Relaxed structures: P21/m HfTe3(001) on Pnma PtSi(101)

5 cells of HfTe3(001) on 4 of PtSi(101), with [110] along [010]; the film is strained by +2.0% and −0.4% in the plane and −0.1% along its normal. The learned potential PET-MAD placed the film on the substrate, for up to three pairs of terminations. DFT then relaxed up to 6 Å on each side of the interface, with the rest of the substrate held and the rest of the film rigid, and the same atoms of each slab alone.

The interface (20 Hf, 48 Pt, 48 Si and 60 Te atoms), relaxed in r2SCAN+rVV10:
176
Lattice="-7.2123 0 0 -3.6061 -16.3295 0 0 0 43.2" pbc="T T F"
Si -6.311 -10.387 6.7
Si -2.705 -10.387 6.7
Si -6.311 -2.222 6.7
Si -2.705 -2.222 6.7
Pt -9.918 -16.126 6.832
Pt -6.312 -16.126 6.832
Pt -8.12 -11.976 6.795
Pt -4.514 -11.976 6.795
Pt -6.312 -7.961 6.832
Pt -2.706 -7.961 6.832
Pt -4.514 -3.811 6.795
Pt -0.908 -3.811 6.795
Si -9.919 -13.752 7.361
Si -6.313 -13.752 7.361
Si -6.313 -5.588 7.361
Si -2.707 -5.588 7.361
Si -8.114 -15.845 8.266
Si -4.507 -15.845 8.266
Si -8.114 -7.681 8.266
Si -4.508 -7.681 8.266
Si -8.106 -11.099 8.94
Si -4.5 -11.099 8.94
Si -4.5 -2.934 8.94
Si -0.893 -2.934 8.94
Pt -8.121 -13.54 9.195
Pt -4.515 -13.54 9.195
Pt -6.302 -9.525 9.223
Pt -2.696 -9.525 9.223
Pt -8.121 -5.375 9.195
Pt -4.515 -5.375 9.195
Pt -6.302 -1.36 9.223
Pt -2.696 -1.36 9.223
Pt -8.108 -15.934 10.717
Pt -4.502 -15.934 10.717
Pt -8.108 -7.77 10.717
Pt -4.502 -7.77 10.717
Pt -6.316 -11.881 10.778
Pt -2.71 -11.881 10.778
Pt -6.316 -3.716 10.778
Pt -2.71 -3.716 10.778
Si -9.914 -14.294 10.895
Si -6.308 -14.294 10.895
Si -6.308 -6.129 10.895
Si -2.702 -6.129 10.895
Si -6.311 -9.506 11.597
Si -2.705 -9.506 11.597
Si -6.311 -1.341 11.597
Si -2.705 -1.341 11.597
Si -8.114 -11.586 12.369
Si -4.508 -11.586 12.369
Si -4.508 -3.422 12.369
Si -0.901 -3.422 12.369
Si -4.499 -14.945 13.045
Si -8.101 -14.935 13.062
Si -8.122 -6.776 13.074
Si -4.507 -6.756 13.078
Pt -9.9 -13.301 13.243
Pt -6.289 -13.283 13.239
Pt -8.123 -9.18 13.216
Pt -4.519 -9.157 13.202
Pt -6.324 -5.12 13.246
Pt -4.509 -1.012 13.185
Pt -0.905 -1.044 13.203
Pt -2.699 -5.124 13.261
Pt -9.934 -15.683 14.749
Pt -6.295 -15.654 14.743
Pt -8.104 -11.584 14.724
Pt -4.474 -11.511 14.709
Pt -4.51 -3.351 14.729
Pt -6.342 -7.489 14.809
Pt -2.736 -7.478 14.835
Pt -0.924 -3.402 14.787
Si -6.304 -9.933 14.967
Si -2.661 -9.91 14.973
Si -6.312 -1.77 15.008
Si -2.732 -1.742 15.002
Si -9.906 -13.341 15.688
Si -6.271 -13.346 15.684
Si -6.341 -5.157 15.669
Si -2.722 -5.174 15.727
Si -8.156 -15.395 16.507
Si -4.502 -15.275 16.538
Si -8.085 -7.183 16.594
Si -4.511 -7.208 16.682
Pt -8.084 -13.027 17.119
Pt -4.482 -12.886 17.107
Si -8.005 -10.659 17.057
Si -4.351 -10.497 17.053
Pt -4.56 -4.763 17.135
Si -0.966 -2.345 17.081
Pt -2.74 -0.734 17.143
Pt -6.218 -9.039 17.169
Pt -2.482 -9.011 17.183
Pt -6.434 -0.732 17.159
Pt -8.109 -4.78 17.263
Si -4.574 -2.283 17.389
Te -6.152 -15.454 19.61
Te -6.722 -5.384 19.621
Te -8.454 -13.551 19.705
Te -3.957 -12.09 19.689
Te -2.071 -3.851 19.704
Te -6.338 -10.113 19.817
Te -9.03 -8.684 19.837
Te -6.998 -0.467 19.8
Te -4.151 -7.025 19.917
Te -4.596 -2.284 20.058
Hf -6.202 -12.781 21.416
Hf -7.008 -2.993 21.443
Hf -8.33 -16.054 21.457
Hf -4.042 -9.491 21.497
Hf -1.863 -6.257 21.477
Te -3.69 -14.42 22.532
Te -8.732 -11.157 22.539
Te -6.588 -7.853 22.559
Te -4.385 -4.649 22.586
Te -2.214 -1.377 22.556
Te -7.263 -14.41 23.554
Te -5.144 -11.164 23.561
Te -2.955 -7.885 23.616
Te -8.002 -4.618 23.601
Te -5.849 -1.36 23.563
Hf -4.756 -16.057 24.737
Hf -9.805 -12.791 24.737
Hf -7.641 -9.525 24.737
Hf -5.478 -6.259 24.737
Hf -3.314 -2.993 24.737
Te -9.726 -15.223 26.419
Te -4.868 -13.607 26.373
Te -7.562 -11.957 26.419
Te -2.705 -10.341 26.373
Te -5.399 -8.691 26.419
Te -7.753 -7.076 26.373
Te -3.235 -5.426 26.419
Te -5.59 -3.81 26.373
Te -1.071 -2.16 26.419
Te -3.426 -0.544 26.373
Te -4.891 -16.014 29.843
Te -7.236 -14.418 29.78
Te -9.94 -12.748 29.843
Te -5.072 -11.152 29.78
Te -7.776 -9.482 29.843
Te -2.909 -7.886 29.78
Te -5.612 -6.216 29.843
Te -7.957 -4.62 29.78
Te -3.449 -2.95 29.843
Te -5.793 -1.354 29.78
Hf -4.999 -13.566 31.48
Hf -2.835 -10.3 31.48
Hf -7.883 -7.034 31.48
Hf -5.72 -3.768 31.48
Hf -3.556 -0.502 31.48
Te -9.671 -15.211 32.615
Te -7.507 -11.945 32.615
Te -5.343 -8.679 32.615
Te -3.18 -5.413 32.615
Te -1.016 -2.147 32.615
Te -6.072 -15.206 33.664
Te -3.908 -11.94 33.664
Te -8.957 -8.674 33.664
Te -6.793 -5.408 33.664
Te -4.629 -2.142 33.664
Hf -8.594 -13.574 34.793
Hf -6.431 -10.308 34.793
Hf -4.267 -7.043 34.793
Hf -2.103 -3.777 34.793
Hf -7.152 -0.511 34.793
Te -8.502 -15.979 36.473
Te -3.649 -14.429 36.471
Te -6.338 -12.713 36.473
Te -8.697 -11.163 36.471
Te -4.175 -9.447 36.473
Te -6.534 -7.897 36.471
Te -2.011 -6.181 36.473
Te -4.37 -4.631 36.471
Te -7.06 -2.915 36.473
Te -2.206 -1.366 36.471

The strained slab of P21/m HfTe3(001) alone (20 Hf and 60 Te atoms), relaxed in r2SCAN+rVV10:
80
Lattice="-7.2123 0 0 -3.6061 -16.3295 0 0 0 30.24" pbc="T T F"
Te -8.466 -13.616 6.745
Te -6.303 -10.35 6.746
Te -4.14 -7.084 6.746
Te -1.976 -3.819 6.745
Te -7.024 -0.554 6.744
Te -6.116 -15.169 6.759
Te -3.952 -11.903 6.758
Te -9 -8.637 6.759
Te -6.836 -5.371 6.759
Te -4.673 -2.106 6.76
Hf -8.378 -16.023 8.422
Hf -6.214 -12.756 8.422
Hf -4.05 -9.49 8.422
Hf -1.887 -6.224 8.422
Hf -6.936 -2.959 8.422
Te -3.682 -14.395 9.547
Te -8.73 -11.129 9.547
Te -6.567 -7.863 9.547
Te -4.403 -4.597 9.547
Te -2.24 -1.331 9.547
Te -7.296 -14.39 10.613
Te -5.132 -11.124 10.614
Te -2.968 -7.859 10.614
Te -8.017 -4.593 10.614
Te -5.853 -1.327 10.614
Hf -4.761 -16.028 11.752
Hf -9.81 -12.762 11.752
Hf -7.646 -9.496 11.752
Hf -5.483 -6.23 11.752
Hf -3.319 -2.964 11.752
Te -9.731 -15.195 13.434
Te -4.873 -13.579 13.388
Te -7.568 -11.929 13.434
Te -2.71 -10.313 13.388
Te -5.404 -8.663 13.434
Te -7.758 -7.047 13.388
Te -3.24 -5.397 13.434
Te -5.595 -3.781 13.388
Te -1.076 -2.131 13.434
Te -3.431 -0.515 13.388
Te -7.241 -14.389 16.794
Te -5.077 -11.123 16.794
Te -2.914 -7.857 16.794
Te -7.962 -4.591 16.794
Te -5.799 -1.326 16.794
Te -4.896 -15.985 16.858
Te -9.945 -12.719 16.858
Te -7.781 -9.453 16.858
Te -5.618 -6.187 16.858
Te -3.454 -2.921 16.858
Hf -5.004 -13.537 18.495
Hf -2.84 -10.271 18.495
Hf -7.889 -7.006 18.495
Hf -5.725 -3.74 18.495
Hf -3.561 -0.474 18.495
Te -9.676 -15.182 19.63
Te -7.512 -11.916 19.63
Te -5.348 -8.65 19.63
Te -3.185 -5.384 19.63
Te -1.021 -2.119 19.63
Te -6.077 -15.177 20.679
Te -3.913 -11.911 20.679
Te -8.962 -8.645 20.679
Te -6.798 -5.379 20.679
Te -4.635 -2.113 20.679
Hf -8.6 -13.546 21.808
Hf -6.436 -10.28 21.808
Hf -4.272 -7.014 21.808
Hf -2.109 -3.748 21.808
Hf -7.157 -0.482 21.808
Te -8.507 -15.95 23.488
Te -3.654 -14.4 23.486
Te -6.344 -12.684 23.488
Te -8.702 -11.135 23.486
Te -4.18 -9.418 23.488
Te -6.539 -7.869 23.486
Te -2.016 -6.152 23.488
Te -4.375 -4.603 23.486
Te -7.065 -2.886 23.488
Te -2.211 -1.337 23.486
